Relaxed structures: Fm-3m NaF(100) on P63mc BeO(11-20)

2 cells of NaF(100) on 1 of BeO(11-20), with [010] along [0001]; the film is strained by +2.4% and −4.0% in the plane and +0.6% along its normal. The learned potential PET-MAD placed the film on the substrate, for up to three pairs of terminations. DFT then relaxed up to 6 Å on each side of the interface, with the rest of the substrate held and the rest of the film rigid, and the same atoms of each slab alone.

The interface (24 Be, 16 F, 16 Na and 24 O atoms), relaxed in r2SCAN+rVV10:
80
Lattice="4.3662 0 0 0 4.657 0 0 0 46.08" pbc="T T F"
O 2.756 0.756 6.629
O 0.573 3.904 6.629
Be 4.259 0.61 6.81
Be 2.075 4.052 6.81
O 0.538 1.551 7.925
Be 2.186 1.57 7.893
Be 0.002 3.09 7.892
O 2.72 3.108 7.924
O 2.716 0.781 9.282
Be 4.362 0.772 9.298
O 0.533 3.877 9.283
Be 2.179 3.886 9.299
O 0.533 1.552 10.62
Be 2.183 1.552 10.62
Be 0 3.105 10.62
O 2.716 3.105 10.62
Be 0 0.776 11.964
O 2.716 0.776 11.964
O 0.533 3.881 11.964
Be 2.183 3.881 11.964
O 0.533 1.552 13.309
Be 2.183 1.552 13.309
Be 0 3.105 13.309
O 2.716 3.105 13.309
Be 0 0.776 14.653
O 2.716 0.776 14.653
O 0.533 3.881 14.653
Be 2.183 3.881 14.653
O 0.533 1.552 15.997
Be 2.183 1.552 15.997
Be 0 3.105 15.997
O 2.716 3.105 15.997
Be 0 0.775 17.341
O 2.717 0.773 17.337
O 0.532 3.881 17.349
Be 2.181 3.879 17.341
O 0.534 1.55 18.677
Be 2.181 1.555 18.659
O 2.713 3.106 18.677
Be 4.364 3.105 18.698
O 2.722 0.77 20.033
Be 0.005 0.772 20.053
O 0.535 3.887 20.07
Be 2.183 3.887 20.05
Be 2.084 1.694 21.147
O 0.566 1.576 21.311
Be 4.308 3.032 21.349
O 2.739 3.072 21.309
F 0.24 3.518 23.071
Na 0.228 1.112 23.412
Na 2.4 3.543 23.414
F 2.425 1.162 23.528
F 0.234 1.155 25.722
Na 2.416 1.17 25.735
Na 0.231 3.482 25.688
F 2.414 3.496 25.707
Na 0.234 1.159 28.011
F 2.417 1.164 28.019
F 0.234 3.488 27.998
Na 2.417 3.493 28.008
F 0.235 1.161 30.306
Na 2.418 1.161 30.306
Na 0.235 3.489 30.306
F 2.418 3.489 30.306
Na 0.235 1.161 32.593
F 2.418 1.161 32.593
F 0.235 3.489 32.593
Na 2.418 3.489 32.593
F 0.235 1.161 34.879
Na 2.418 1.161 34.879
Na 0.235 3.489 34.879
F 2.418 3.489 34.879
Na 0.24 1.166 37.18
F 2.424 1.163 37.174
F 0.241 3.492 37.174
Na 2.423 3.495 37.18
F 0.235 1.16 39.498
Na 2.418 1.161 39.461
Na 0.235 3.489 39.461
F 2.419 3.488 39.498

The strained slab of Fm-3m NaF(100) alone (16 F and 16 Na atoms), relaxed in r2SCAN+rVV10:
32
Lattice="4.3662 0 0 0 4.657 0 0 0 30.24" pbc="T T F"
Na 0.24 1.162 7.098
F 2.423 1.161 7.081
F 0.24 3.49 7.084
Na 2.423 3.491 7.099
F 0.239 1.161 9.391
Na 2.422 1.163 9.386
Na 0.239 3.488 9.388
F 2.422 3.49 9.391
Na 0.24 1.161 11.689
F 2.423 1.163 11.689
F 0.24 3.49 11.689
Na 2.423 3.491 11.689
F 0.24 1.162 13.987
Na 2.423 1.162 13.987
Na 0.24 3.491 13.987
F 2.423 3.491 13.987
Na 0.24 1.162 16.273
F 2.423 1.162 16.273
F 0.24 3.491 16.273
Na 2.423 3.491 16.273
F 0.24 1.162 18.559
Na 2.423 1.162 18.559
Na 0.24 3.491 18.559
F 2.423 3.491 18.559
Na 0.245 1.168 20.861
F 2.43 1.165 20.854
F 0.247 3.493 20.854
Na 2.428 3.496 20.861
Na 2.423 1.162 23.141
Na 0.24 3.49 23.141
F 0.241 1.161 23.178
F 2.424 3.49 23.178
